Relaxed structures: R-3m MgCN2(01-12) on C2/m GaTe(20-1)

6 cells of MgCN2(01-12) on 2 of GaTe(20-1), with [4-1-3-1] along [010]; the film is strained by +2.9% and −4.9% in the plane and −0.2% along its normal. The learned potential PET-MAD placed the film on the substrate, for up to three pairs of terminations. DFT then relaxed up to 6 Å on each side of the interface, with the rest of the substrate held and the rest of the film rigid, and the same atoms of each slab alone.

The interface (42 C, 36 Ga, 42 Mg, 84 N and 36 Te atoms), relaxed in r2SCAN+rVV10:
240
Lattice="-8.1425 0 0 2.0356 -11.8419 0 0 0 53.76" pbc="T T F"
Te -6.107 -2.716 7.207
Te -2.036 -2.716 7.207
Te -6.111 -10.886 7.932
Te -2.04 -10.886 7.932
Te -4.073 -6.365 8.035
Te -0.002 -6.365 8.035
Ga -4.075 -1.634 8.558
Ga -0.003 -1.634 8.558
Ga -6.113 -4.822 8.82
Ga -2.042 -4.822 8.82
Ga -4.077 -10.267 9.559
Ga -0.005 -10.267 9.559
Ga -4.072 -7.938 10.227
Ga 0 -7.938 10.227
Ga -4.07 -1.551 10.973
Ga 0.002 -1.551 10.973
Ga -6.107 -4.721 11.237
Ga -2.036 -4.721 11.237
Te -6.107 -0.006 11.74
Te -2.036 -0.006 11.74
Te -6.107 -7.308 11.858
Te -2.036 -7.308 11.858
Te -4.071 -3.644 12.592
Te 0 -3.644 12.592
Te -6.107 -9.995 14.745
Te -2.036 -9.995 14.745
Te -4.071 -6.331 15.479
Te 0 -6.331 15.479
Te -6.107 -1.791 15.596
Te -2.036 -1.791 15.596
Ga -4.071 -8.925 16.088
Ga 0 -8.925 16.088
Ga -4.071 -0.243 16.371
Ga 0 -0.243 16.371
Ga -6.107 -5.716 17.11
Ga -2.036 -5.716 17.11
Ga -6.107 -3.376 17.769
Ga -2.036 -3.376 17.769
Ga -4.071 -8.85 18.508
Ga 0 -8.85 18.508
Ga -4.071 -0.168 18.791
Ga 0 -0.168 18.791
Te -6.107 -7.301 19.283
Te -2.036 -7.301 19.283
Te -4.071 -2.761 19.4
Te 0 -2.761 19.4
Te -4.071 -10.939 20.134
Te 0 -10.939 20.134
Te -4.071 -5.449 22.288
Te 0 -5.449 22.288
Te -6.107 -1.785 23.021
Te -2.036 -1.785 23.021
Te -6.123 -9.124 23.126
Te -2.04 -9.115 23.102
Ga -6.109 -4.379 23.64
Ga -2.034 -4.371 23.619
Ga -4.082 -7.576 23.863
Ga -0.012 -7.565 23.873
Ga -4.068 -1.176 24.645
Ga -0.004 -1.175 24.661
Ga -6.112 -10.681 25.33
Ga -2.03 -10.681 25.296
Ga -2.043 -4.268 26.027
Ga -6.105 -4.264 26.064
Ga -4.059 -7.505 26.271
Ga -0.043 -7.496 26.287
Te -4.072 -2.726 26.845
Te -4.049 -10.083 26.936
Te -0.006 -2.741 26.865
Te -0.012 -10.073 26.961
Te -6.116 -6.44 27.586
Te -2.075 -6.378 27.593
N -5.115 -10.063 30.396
N -2.733 -8.106 30.416
N -6.109 -4.128 30.386
N -3.74 -2.164 30.423
N -1.373 -0.195 30.356
N -0.35 -6.113 30.472
C -0.127 -11.161 30.635
C -5.903 -9.184 30.663
C -3.514 -7.218 30.686
C -1.139 -5.225 30.704
C -6.906 -3.254 30.651
C -4.539 -1.285 30.656
Mg -3.048 -10.142 30.77
Mg -0.666 -8.165 30.812
Mg -6.419 -6.184 30.756
Mg -4.057 -4.201 30.796
Mg -1.681 -2.227 30.776
Mg -7.46 -0.264 30.765
N -5.35 -0.394 30.933
N -0.927 -10.273 30.952
N -6.7 -8.29 30.971
N -4.299 -6.313 30.981
N -1.947 -4.326 30.961
N -7.713 -2.37 30.958
N -3.138 -10.027 32.927
N -6.521 -6.071 32.929
N -4.152 -4.098 32.945
N -1.775 -2.122 32.934
N -7.55 -0.154 32.923
N -0.764 -8.056 32.952
Mg -1.029 -10.15 33.249
Mg 1.35 -8.168 33.25
Mg 0.33 -2.25 33.245
Mg -5.444 -0.275 33.244
C 1.852 -11.128 33.287
C -3.913 -9.158 33.29
C -1.539 -7.182 33.303
Mg -4.419 -6.196 33.255
C 0.841 -5.206 33.289
Mg -2.044 -4.217 33.257
C -4.932 -3.229 33.297
C -2.558 -1.257 33.291
N 1.075 -10.259 33.654
N -4.688 -8.286 33.656
N -2.315 -6.307 33.657
N 0.06 -4.338 33.653
N -5.712 -2.359 33.652
N -3.341 -0.391 33.652
N -1.231 -9.948 35.438
N 1.144 -7.974 35.438
N -4.624 -6 35.438
N -2.249 -4.027 35.438
N 0.126 -2.053 35.438
N -5.641 -0.08 35.438
C -4.317 -11.027 35.879
Mg 0.942 -10.042 35.878
C -1.942 -9.053 35.879
Mg -4.826 -8.068 35.878
C 0.433 -7.079 35.879
Mg -2.451 -6.094 35.878
C -5.335 -5.106 35.879
Mg -0.076 -4.121 35.878
C -2.96 -3.132 35.879
Mg -5.844 -2.147 35.878
C -0.585 -1.158 35.879
Mg -3.469 -0.173 35.878
N -5.03 -10.134 36.322
N -2.655 -8.16 36.322
N -0.28 -6.187 36.322
N -6.048 -4.213 36.322
N -3.673 -2.239 36.322
N -1.298 -0.266 36.322
N -1.723 -11.744 38.041
N 0.652 -9.77 38.041
N -5.115 -7.797 38.041
N -2.741 -5.823 38.041
N -0.366 -3.849 38.041
N -6.133 -1.876 38.041
Mg 0.45 -11.838 38.481
C -2.434 -10.849 38.482
Mg -5.318 -9.864 38.481
C -0.059 -8.876 38.482
Mg -2.943 -7.891 38.481
C -5.827 -6.902 38.482
Mg -0.568 -5.917 38.481
C -3.452 -4.928 38.482
Mg -6.335 -3.943 38.481
C -1.077 -2.954 38.482
Mg -3.96 -1.97 38.481
C -6.845 -0.981 38.482
N -3.147 -9.956 38.925
N -0.772 -7.983 38.925
N -6.54 -6.009 38.925
N -4.165 -4.035 38.925
N -1.79 -2.062 38.925
N -7.558 -0.088 38.925
N 0.16 -11.566 40.644
N -5.607 -9.593 40.644
N -3.232 -7.619 40.644
N -0.857 -5.645 40.644
N -6.625 -3.672 40.644
N -4.25 -1.698 40.644
Mg -5.809 -11.66 41.084
C -0.551 -10.672 41.085
Mg -3.435 -9.687 41.084
C -6.319 -8.698 41.085
Mg -1.06 -7.713 41.084
C -3.944 -6.724 41.085
Mg -6.827 -5.739 41.084
C -1.569 -4.751 41.085
Mg -4.452 -3.766 41.084
C -7.337 -2.777 41.085
Mg -2.078 -1.792 41.084
C -4.962 -0.803 41.085
N -3.639 -11.752 41.528
N -1.264 -9.779 41.528
N 1.111 -7.805 41.528
N -4.657 -5.832 41.528
N -2.282 -3.858 41.528
N 0.093 -1.884 41.528
N -5.966 -11.415 43.298
N -3.591 -9.441 43.298
N -1.217 -7.468 43.298
N -6.984 -5.494 43.298
N -4.609 -3.52 43.298
N -2.234 -1.547 43.298
Mg -3.861 -11.535 43.712
C 1.398 -10.55 43.662
Mg -1.486 -9.561 43.712
C -4.37 -8.576 43.662
Mg 0.889 -7.588 43.712
C -1.995 -6.603 43.662
Mg -4.879 -5.614 43.712
C 0.38 -4.629 43.662
Mg -2.504 -3.64 43.712
C -5.388 -2.655 43.662
Mg -0.129 -1.667 43.712
C -3.013 -0.682 43.662
N -1.754 -11.661 44.024
N 0.621 -9.687 44.024
N -5.147 -7.714 44.024
N -2.772 -5.74 44.024
N -0.397 -3.766 44.024
N -6.165 -1.793 44.024
N -3.968 -11.406 45.993
N -1.593 -9.432 45.993
N 0.782 -7.459 45.993
N -4.986 -5.485 45.993
N -2.611 -3.511 45.993
N -0.236 -1.538 45.993
Mg -1.849 -11.545 46.179
Mg 0.526 -9.571 46.179
Mg -5.241 -7.598 46.179
Mg -2.866 -5.624 46.179
Mg -0.492 -3.65 46.179
Mg -6.259 -1.677 46.179
C -4.768 -10.516 46.301
C -2.393 -8.543 46.301
C -0.018 -6.569 46.301
C -5.786 -4.595 46.301
C -3.411 -2.622 46.301
C -1.036 -0.648 46.301
N 0.209 -11.614 46.559
N -5.559 -9.64 46.559
N -3.184 -7.667 46.559
N -0.809 -5.693 46.559
N -6.576 -3.719 46.559
N -4.202 -1.746 46.559

The strained slab of R-3m MgCN2(01-12) alone (42 C, 42 Mg and 84 N atoms), relaxed in r2SCAN+rVV10:
168
Lattice="-8.1425 0 0 2.0356 -11.8419 0 0 0 30.24" pbc="T T F"
N -5.115 -10.055 7.025
N -2.74 -8.081 7.025
N -0.365 -6.107 7.025
N -6.133 -4.134 7.025
N -3.758 -2.16 7.025
N -1.383 -0.187 7.025
C -0.136 -11.148 7.289
C -5.904 -9.174 7.289
C -3.529 -7.201 7.289
C -1.154 -5.227 7.289
C -6.922 -3.253 7.289
C -4.547 -1.28 7.289
Mg -3.056 -10.118 7.43
Mg -0.681 -8.144 7.43
Mg -6.448 -6.171 7.43
Mg -4.073 -4.197 7.43
Mg -1.699 -2.224 7.43
Mg -7.466 -0.25 7.43
N -0.936 -10.254 7.593
N -6.704 -8.28 7.593
N -4.329 -6.306 7.593
N -1.954 -4.333 7.593
N -7.722 -2.359 7.593
N -5.347 -0.385 7.593
N -3.15 -10.008 9.574
N -0.775 -8.034 9.574
N -6.542 -6.061 9.574
N -4.167 -4.087 9.574
N -1.792 -2.114 9.574
N -7.56 -0.14 9.574
C 1.841 -11.113 9.934
Mg -1.041 -10.13 9.891
C -3.927 -9.14 9.934
Mg 1.334 -8.157 9.891
C -1.552 -7.166 9.934
Mg -4.434 -6.183 9.891
C 0.823 -5.192 9.934
Mg -2.059 -4.209 9.891
C -4.945 -3.219 9.934
Mg 0.316 -2.236 9.891
C -2.57 -1.245 9.934
Mg -5.452 -0.262 9.891
N 1.062 -10.244 10.295
N -4.705 -8.27 10.295
N -2.331 -6.296 10.295
N 0.044 -4.323 10.295
N -5.723 -2.349 10.295
N -3.349 -0.375 10.295
N -1.256 -9.922 12.076
N 1.119 -7.948 12.076
N -4.649 -5.975 12.076
N -2.274 -4.001 12.076
N 0.101 -2.027 12.076
N -5.667 -0.053 12.076
C -4.343 -11.001 12.517
Mg 0.916 -10.016 12.516
C -1.968 -9.027 12.517
Mg -4.851 -8.042 12.516
C 0.407 -7.053 12.517
Mg -2.476 -6.068 12.516
C -5.361 -5.08 12.517
Mg -0.101 -4.095 12.516
C -2.986 -3.106 12.517
Mg -5.869 -2.121 12.516
C -0.611 -1.132 12.517
Mg -3.494 -0.147 12.516
N -5.056 -10.108 12.96
N -2.681 -8.134 12.96
N -0.306 -6.161 12.96
N -6.073 -4.187 12.96
N -3.698 -2.213 12.96
N -1.324 -0.24 12.96
N -1.748 -11.718 14.679
N 0.627 -9.744 14.679
N -5.141 -7.771 14.679
N -2.766 -5.797 14.679
N -0.391 -3.823 14.679
N -6.159 -1.85 14.679
Mg 0.425 -11.812 15.12
C -2.46 -10.823 15.12
Mg -5.343 -9.838 15.12
C -0.085 -8.85 15.12
Mg -2.968 -7.865 15.12
C -5.852 -6.876 15.12
Mg -0.593 -5.891 15.12
C -3.478 -4.902 15.12
Mg -6.361 -3.917 15.12
C -1.103 -2.929 15.12
Mg -3.986 -1.944 15.12
C -6.87 -0.955 15.12
N -3.172 -9.93 15.563
N -0.798 -7.957 15.563
N -6.565 -5.983 15.563
N -4.19 -4.009 15.563
N -1.815 -2.036 15.563
N -7.583 -0.062 15.563
N 0.135 -11.54 17.282
N -5.633 -9.567 17.282
N -3.258 -7.593 17.282
N -0.883 -5.619 17.282
N -6.65 -3.646 17.282
N -4.276 -1.672 17.282
Mg -5.835 -11.634 17.723
C -0.577 -10.646 17.723
Mg -3.46 -9.661 17.723
C -6.344 -8.672 17.723
Mg -1.085 -7.687 17.723
C -3.969 -6.698 17.723
Mg -6.853 -5.713 17.723
C -1.594 -4.725 17.723
Mg -4.478 -3.74 17.723
C -7.362 -2.751 17.723
Mg -2.103 -1.766 17.723
C -4.987 -0.777 17.723
N -3.664 -11.726 18.166
N -1.29 -9.753 18.166
N 1.085 -7.779 18.166
N -4.682 -5.806 18.166
N -2.307 -3.832 18.166
N 0.068 -1.858 18.166
N -5.992 -11.389 19.936
N -3.617 -9.415 19.936
N -1.242 -7.442 19.936
N -7.009 -5.468 19.936
N -4.635 -3.494 19.936
N -2.26 -1.521 19.936
C 1.372 -10.524 20.3
C -4.395 -8.55 20.3
C -2.021 -6.577 20.3
C 0.354 -4.603 20.3
C -5.413 -2.629 20.3
C -3.038 -0.655 20.3
Mg -3.886 -11.509 20.35
Mg -1.511 -9.535 20.35
Mg 0.863 -7.562 20.35
Mg -4.904 -5.588 20.35
Mg -2.529 -3.614 20.35
Mg -0.154 -1.641 20.35
N -1.78 -11.635 20.662
N 0.595 -9.661 20.662
N -5.172 -7.688 20.662
N -2.797 -5.714 20.662
N -0.422 -3.74 20.662
N -6.19 -1.767 20.662
N -3.993 -11.38 22.631
N -1.618 -9.406 22.631
N 0.757 -7.433 22.631
N -5.011 -5.459 22.631
N -2.636 -3.485 22.631
N -0.261 -1.512 22.631
Mg -1.874 -11.519 22.817
Mg 0.501 -9.545 22.817
Mg -5.267 -7.572 22.817
Mg -2.892 -5.598 22.817
Mg -0.517 -3.624 22.817
Mg -6.285 -1.651 22.817
C -4.793 -10.49 22.939
C -2.418 -8.517 22.939
C -0.043 -6.543 22.939
C -5.811 -4.569 22.939
C -3.436 -2.595 22.939
C -1.061 -0.622 22.939
N 0.184 -11.588 23.197
N -5.584 -9.614 23.197
N -3.209 -7.641 23.197
N -0.834 -5.667 23.197
N -6.602 -3.693 23.197
N -4.227 -1.72 23.197
